Relaxed structures: Fm-3m Ca(111) on I4/mmm In(101)

3 cells of Ca(111) on 4 of In(101), with [11-2] along [010]; the film is strained by −2.2% and −2.8% in the plane and +0.5% along its normal. The learned potential PET-MAD placed the film on the substrate, for up to three pairs of terminations. DFT then relaxed up to 6 Å on each side of the interface, with the rest of the substrate held and the rest of the film rigid, and the same atoms of each slab alone.

The interface (Ca12In20), relaxed in r2SCAN+rVV10:
32
Lattice="6.614 0 0 3.307 5.7638 0 0 0 35.84" pbc="T T F"
In 1.653 1.05 6.505
In 4.96 1.05 6.505
In 3.307 3.932 6.505
In 6.614 3.932 6.505
In 3.307 0.064 9.212
In 6.614 0.064 9.212
In 4.961 2.946 9.212
In 8.268 2.946 9.212
In 3.307 1.969 11.843
In 6.614 1.969 11.843
In 4.96 4.851 11.843
In 8.267 4.851 11.843
In 5.002 1.065 14.505
In 6.564 3.832 14.499
In 3.185 3.952 14.498
In 1.738 0.971 14.576
In 4.568 3.084 17.044
In 6.973 5.598 17.03
In 0.095 0.151 17.166
In 8.065 2.738 17.178
Ca 2.334 0.507 19.755
Ca 5.826 2.313 19.78
Ca 9.056 4.3 19.778
Ca 4.655 0.446 22.982
Ca 7.97 2.367 23.013
Ca 4.664 4.288 22.982
Ca 0.282 0.422 26.211
Ca 3.589 2.343 26.211
Ca 6.896 4.264 26.211
Ca 2.491 0.425 29.379
Ca 5.798 2.346 29.379
Ca 2.491 4.267 29.379

The strained slab of Fm-3m Ca(111) alone (Ca12), relaxed in r2SCAN+rVV10:
12
Lattice="6.614 0 0 3.307 5.7638 0 0 0 23.04" pbc="T T F"
Ca 2.446 0.444 6.755
Ca 5.755 2.364 6.758
Ca 9.06 4.285 6.762
Ca 4.67 0.447 9.906
Ca 1.364 2.366 9.912
Ca 4.672 4.289 9.906
Ca 0.282 0.44 13.117
Ca 3.589 2.361 13.117
Ca 6.896 4.283 13.117
Ca 2.491 0.443 16.285
Ca 5.798 2.364 16.285
Ca 2.491 4.285 16.285
